Relaxed surfaces of Sr5Ge3 (I4/mcm)

Miller indices refer to the conventional cell with roughly a = 8.1 Å, c = 15.6 Å. A slab's termination, or an adsorbate's site, needn't be the most stable one. Unless it was free, the lattice is the bulk crystal's, which may come from another functional.

A (112) slab with O added as an adsorbate (Ge12OSr20), relaxed in RPBE with the first 21 atoms held:
33
Lattice="9.9897 0 0 0 11.7101 0 0 0 24.8879" pbc="T T F"
Sr 0.466 0.058 6.71
Sr 2.235 3.561 7.248
Sr 6.397 0.857 7.538
Sr 6.752 5.042 7.536
Ge 9.112 2.815 7.682
Sr 1.307 8.409 8.45
Ge 8.368 10.085 8.61
Ge 3.207 0.019 8.748
Ge 8.279 7.487 8.943
Sr 5.245 8.78 9.037
Ge 3.469 5.855 9.067
Ge 7.494 2.928 9.9
Sr 0.123 0.841 10.152
Sr 0.123 5.014 10.152
Sr 4.226 2.928 10.545
Sr 6.558 0 11.194
Sr 6.558 5.855 11.194
Sr 8.89 8.783 11.843
Sr 3.003 6.696 12.236
Sr 3.003 10.869 12.236
Ge 5.622 8.783 12.488
Ge 9.776 0.069 13.204
Sr 7.952 2.923 13.331
Ge 4.904 1.643 13.493
Ge 0.102 5.679 13.518
Ge 4.855 4.198 13.727
Sr 1.838 2.598 13.936
Ge 4.098 8.721 14.639
Sr 6.843 10.682 14.927
Sr 7.194 6.975 14.994
Sr 0.531 9.334 15.219
O 8.292 8.948 15.487
Sr 2.896 5.95 15.64
